Relaxed surfaces of Cd4ZnSe5 (Cmc21)

Miller indices refer to the conventional cell with roughly a = 21.1 Å, b = 7.3 Å, c = 6.9 Å. A slab's termination, or an adsorbate's site, needn't be the most stable one. Unless it was free, the lattice is the bulk crystal's, which may come from another functional.

A (100) slab (8 Cd, 10 Se and 2 Zn atoms), relaxed in r2SCAN+rVV10:
20
Lattice="6.9213 0 0 0 7.3441 0 0 0 22.8879" pbc="T T F"
Se 6.112 1.432 7.005
Se 2.652 5.912 7.005
Cd 3.733 0.789 7.715
Cd 0.272 6.556 7.715
Cd 6.806 2.426 9.334
Cd 3.345 4.919 9.334
Se 2.565 2.37 9.459
Se 6.026 4.974 9.459
Se 5.837 1.097 11.444
Zn 3.349 1.179 11.444
Se 2.377 6.247 11.444
Zn 6.81 6.165 11.444
Se 2.565 2.37 13.429
Se 6.026 4.974 13.429
Cd 6.806 2.426 13.554
Cd 3.345 4.919 13.554
Cd 3.733 0.789 15.173
Cd 0.272 6.556 15.173
Se 6.112 1.432 15.883
Se 2.652 5.912 15.883

A (110) slab (16 Cd, 20 Se and 4 Zn atoms), relaxed in r2SCAN+rVV10 with the first 16 atoms held:
40
Lattice="6.9213 0 0 0 11.2683 0 0 0 27.4787" pbc="T T F"
Cd 3.462 11.196 11.394
Se 6.109 11.153 11.44
Se 2.64 2.407 11.749
Cd 0.004 2.364 11.839
Cd 3.462 7.365 12.714
Se 6.109 7.428 12.724
Zn 6.902 9.687 13.235
Se 2.445 9.726 13.345
Cd 3.465 3.155 14.133
Se 6.1 3.244 14.177
Se 2.64 5.632 14.522
Cd 0.004 5.72 14.566
Se 5.905 10.418 15.354
Zn 3.441 10.456 15.464
Se 2.648 1.447 15.975
Cd 0.001 1.51 15.985
Se 6.213 0.661 7.001
Se 2.736 3.371 7.419
Cd 3.801 1.061 7.752
Cd 0.335 2.737 8.067
Se 5.969 7.937 8.265
Se 2.618 10.335 9.018
Cd 6.811 10.31 8.985
Zn 3.815 8.254 9.098
Cd 3.469 4.072 9.828
Se 6.123 4.077 9.998
Se 2.642 6.566 10.33
Cd 6.89 6.627 10.31
Cd 3.429 6.368 16.939
Se 6.092 6.466 16.948
Se 2.663 8.929 17.212
Cd -0.001 8.964 17.355
Cd 0.368 4.586 18.27
Se 6.076 2.283 18.389
Cd 3.352 2.465 18.373
Se 2.769 4.933 19.008
Cd 3.761 10.246 19.19
Zn 0.342 0.5 19.534
Se 6.199 9.675 19.771
Se 2.518 0.905 20.33

A (310) slab (24 Cd, 30 Se and 6 Zn atoms), relaxed in r2SCAN+rVV10:
60
Lattice="6.9213 0 0 0 15.3247 0 0 0 29.2326" pbc="T T F"
Se 2.71 0.545 7.057
Se 5.908 13.376 7.682
Cd 0.283 0.266 7.813
Se 2.715 4.753 7.816
Zn 3.727 14.103 8.242
Cd 3.326 2.42 8.812
Cd 0.381 4.524 8.753
Se 2.722 8.863 8.768
Se 6.026 2.277 9.04
Cd 3.326 6.475 9.697
Cd 0.371 8.722 9.684
Se 6.019 6.467 9.917
Se 2.61 13.009 10.08
Cd 6.856 13.005 10.095
Cd 3.423 10.511 10.649
Se 6.059 10.621 10.934
Zn 6.834 1.772 11.313
Se 2.39 1.883 11.279
Cd 3.394 14.819 11.854
Se 6.052 14.845 11.864
Se 2.593 5.749 12.188
Cd 6.859 5.769 12.35
Zn 3.366 3.509 12.832
Se 5.838 3.388 12.867
Se 2.591 9.946 13.123
Cd 6.881 9.934 13.359
Cd 3.385 7.569 13.943
Se 6.037 7.543 14.124
Se 2.573 14.088 14.239
Cd 6.858 14.205 14.295
Cd 3.398 11.678 14.938
Se 6.033 11.795 14.993
Se 2.576 3.016 15.109
Cd 6.845 2.99 15.29
Cd 3.42 0.624 15.874
Se 6.052 0.612 16.109
Zn 6.826 7.05 16.4
Se 2.378 7.17 16.365
Cd 3.398 4.79 16.882
Se 6.054 4.809 17.044
Se 2.592 11.038 17.369
Cd 6.854 11.064 17.379
Zn 3.374 8.787 17.92
Se 5.85 8.675 17.953
Se 2.598 15.262 18.299
Cd 6.883 0.048 18.584
Cd 3.396 12.878 19.137
Se 6.07 12.874 19.153
Se 2.559 4.091 19.316
Cd 3.832 1.837 19.548
Cd 6.787 4.084 19.536
Se 2.565 8.281 20.192
Cd 6.786 8.139 20.421
Se 6.182 1.695 20.464
Cd 3.841 6.034 20.479
Zn 0.266 11.78 20.991
Se 6.176 5.805 21.416
Cd 3.743 10.293 21.42
Se 2.448 12.507 21.551
Se 6.17 10.013 22.176

A (530) slab (40 Cd, 50 Se and 10 Zn atoms), relaxed in r2SCAN+rVV10:
100
Lattice="6.9213 0 0 0 36.858 0 0 0 23.1516" pbc="T T F"
Se 2.669 16.047 7.042
Se 6.135 6.043 7.092
Se 2.658 8.87 7.096
Se 6.125 20.971 7.144
Se 6.11 28.048 7.106
Se 2.66 30.82 7.063
Se 2.671 1.18 7.211
Se 5.876 35.467 7.158
Se 6.116 13.201 7.299
Se 2.393 23.586 7.379
Cd 3.728 6.634 7.746
Cd 0.262 8.278 7.808
Cd 0.29 15.469 7.798
Cd 3.695 21.42 7.829
Cd 3.701 28.592 7.81
Cd 0.257 30.28 7.769
Cd 0.229 0.725 7.859
Cd 3.702 13.849 7.886
Zn 0.167 22.983 7.931
Zn 3.694 36.017 7.881
Se 2.576 4.894 9.326
Cd 3.382 17.107 9.332
Cd 6.839 19.73 9.346
Se 5.815 24.478 9.339
Cd 3.368 31.96 9.308
Cd 3.376 2.358 9.449
Cd 6.829 4.913 9.352
Cd 3.359 9.9 9.403
Zn 6.802 12.306 9.44
Se 6.047 17.189 9.396
Se 2.576 19.639 9.391
Zn 3.31 24.541 9.408
Cd 6.822 26.948 9.371
Se 6.03 31.921 9.447
Se 2.567 34.503 9.388
Cd 6.804 34.458 9.396
Se 6.034 9.956 9.466
Se 2.575 26.899 9.468
Se 6.047 2.371 9.573
Se 2.377 12.366 9.597
Se 5.849 13.405 11.445
Cd 3.378 6.062 11.538
Zn 3.364 13.472 11.547
Se 2.59 15.825 11.545
Cd 6.84 15.879 11.547
Cd 3.378 20.928 11.541
Cd 6.831 23.392 11.525
Se 2.575 23.465 11.504
Se 2.574 30.721 11.534
Zn 6.825 1.253 11.605
Se 6.034 6.135 11.571
Se 2.573 8.59 11.58
Cd 6.839 8.663 11.614
Se 6.035 20.862 11.618
Se 6.036 28.118 11.648
Cd 3.371 28.19 11.626
Cd 6.838 30.655 11.611
Cd 3.379 35.703 11.605
Se 6.051 35.758 11.606
Se 2.388 1.319 11.706
Se 5.838 2.359 13.554
Se 2.586 12.354 13.578
Zn 3.342 2.419 13.711
Se 2.573 4.769 13.686
Cd 6.82 4.825 13.749
Cd 6.837 12.367 13.702
Se 2.569 19.662 13.704
Se 6.035 24.683 13.684
Zn 6.771 27.042 13.743
Cd 3.369 9.811 13.8
Se 6.037 9.831 13.826
Cd 3.344 17.124 13.756
Se 6.028 17.08 13.764
Cd 6.828 19.623 13.844
Cd 3.361 24.635 13.78
Se 2.354 27.105 13.813
Cd 3.379 31.853 13.805
Se 6.037 31.944 13.761
Se 2.586 34.394 13.756
Cd 6.843 34.476 13.819
Zn 3.628 28.599 15.22
Cd 0.242 0.875 15.265
Cd 3.723 6.447 15.343
Cd 3.69 14 15.293
Zn 0.234 15.566 15.27
Cd 0.241 22.99 15.342
Cd 0.234 30.163 15.323
Cd 0.267 8.091 15.406
Cd 3.718 21.303 15.382
Cd 3.75 36.114 15.354
Se 5.853 27.997 15.773
Se 2.655 1.524 15.852
Se 6.132 13.545 15.941
Se 2.416 16.116 15.993
Se 2.649 23.534 16.045
Se 2.665 30.612 16.007
Se 6.118 5.855 16.055
Se 2.674 8.682 16.059
Se 6.121 20.763 16.089
Se 6.13 35.536 16.11

A (510) slab (24 Cd, 30 Se and 6 Zn atoms), relaxed in r2SCAN+rVV10:
60
Lattice="6.9213 0 0 0 21.227 0 0 0 23.3082" pbc="T T F"
Se 2.733 4.264 6.97
Se 2.727 8.646 6.967
Se 2.715 21.189 7.03
Se 2.463 12.989 7.29
Se 2.729 16.903 7.269
Cd 0.384 4.327 7.888
Cd 0.381 8.664 7.905
Cd 0.381 21.215 7.997
Zn 0.278 12.886 8.094
Cd 0.333 16.921 8.08
Cd 3.341 6.456 8.27
Cd 3.329 2.128 8.378
Cd 3.312 10.77 8.393
Zn 3.28 14.909 8.529
Cd 3.323 19.126 8.533
Se 6.023 2.176 8.607
Se 6.022 6.489 8.57
Se 6.02 10.841 8.572
Se 5.839 14.797 8.639
Se 6.019 19.1 8.836
Se 2.544 6.367 10.842
Se 2.552 14.967 10.9
Se 2.574 2.037 10.97
Se 2.542 10.648 10.959
Se 2.372 19.303 11.048
Cd 6.837 2.083 11.148
Cd 6.824 6.399 11.118
Cd 6.818 10.744 11.122
Cd 6.815 14.964 11.135
Zn 6.82 19.183 11.17
Zn 3.359 0.033 12.138
Cd 3.354 4.252 12.173
Cd 3.357 8.472 12.186
Cd 3.363 12.816 12.191
Cd 3.376 17.132 12.161
Se 6.003 8.567 12.349
Se 6.035 17.179 12.338
Se 5.832 21.14 12.26
Se 6.012 4.249 12.408
Se 6.004 12.848 12.467
Se 2.558 0.116 14.472
Se 2.378 4.419 14.669
Se 2.559 8.374 14.736
Se 2.561 12.727 14.738
Se 2.562 17.04 14.701
Cd 6.783 0.089 14.775
Zn 6.741 4.307 14.78
Cd 6.772 8.445 14.915
Cd 6.79 17.087 14.93
Cd 6.801 12.76 15.038
Cd 3.794 2.295 15.228
Zn 3.739 6.329 15.214
Cd 3.841 19.228 15.312
Cd 3.841 10.552 15.403
Cd 3.844 14.889 15.42
Se 6.19 2.313 16.039
Se 5.923 6.226 16.019
Se 6.188 10.569 16.341
Se 6.193 14.952 16.339
Se 6.176 19.254 16.278

A (010) slab (24 Cd, 30 Se and 6 Zn atoms), relaxed in r2SCAN+rVV10:
60
Lattice="6.9213 0 0 0 21.3064 0 0 0 23.2721" pbc="T T F"
Se 5.922 0 7.072
Se 6.2 4.251 7.059
Se 6.2 17.055 7.059
Se 6.178 8.692 7.172
Se 6.178 12.614 7.172
Cd 3.834 4.176 7.942
Cd 3.834 17.13 7.942
Zn 3.796 0 8.01
Cd 3.799 8.601 8.028
Cd 3.799 12.705 8.028
Cd 6.779 2.08 8.416
Cd 6.78 6.44 8.381
Cd 6.78 14.866 8.381
Cd 6.779 19.227 8.416
Se 2.553 6.367 8.55
Zn 6.763 10.653 8.481
Se 2.553 14.94 8.55
Se 2.571 1.988 8.608
Se 2.571 19.319 8.608
Se 2.372 10.653 8.803
Se 5.811 10.653 10.797
Se 6.004 6.387 10.946
Se 6.004 14.92 10.946
Se 6.024 1.993 11.001
Se 6.024 19.313 11.001
Cd 3.352 6.439 11.09
Zn 3.342 10.653 11.084
Cd 3.352 14.867 11.09
Cd 3.367 2.052 11.166
Cd 3.367 19.254 11.166
Cd 6.828 8.601 12.106
Cd 6.828 12.706 12.106
Zn 6.802 0 12.188
Cd 6.813 4.214 12.182
Cd 6.813 17.092 12.182
Se 2.543 4.266 12.327
Se 2.564 8.66 12.271
Se 2.564 12.647 12.271
Se 2.543 17.04 12.327
Se 2.351 0 12.476
Se 5.832 0 14.469
Se 6.014 4.287 14.722
Se 6.031 8.666 14.664
Se 6.031 12.641 14.664
Se 6.014 17.02 14.722
Zn 3.302 0 14.791
Cd 3.319 4.213 14.891
Cd 3.319 8.574 14.856
Cd 3.319 12.733 14.856
Cd 3.319 17.093 14.891
Cd 0.338 2.052 15.244
Cd 0.338 19.254 15.244
Cd 0.374 6.477 15.331
Zn 0.336 10.653 15.262
Cd 0.374 14.829 15.331
Se 2.718 1.961 16.1
Se 2.718 19.345 16.1
Se 2.739 6.402 16.213
Se 2.461 10.653 16.2
Se 2.739 14.904 16.213
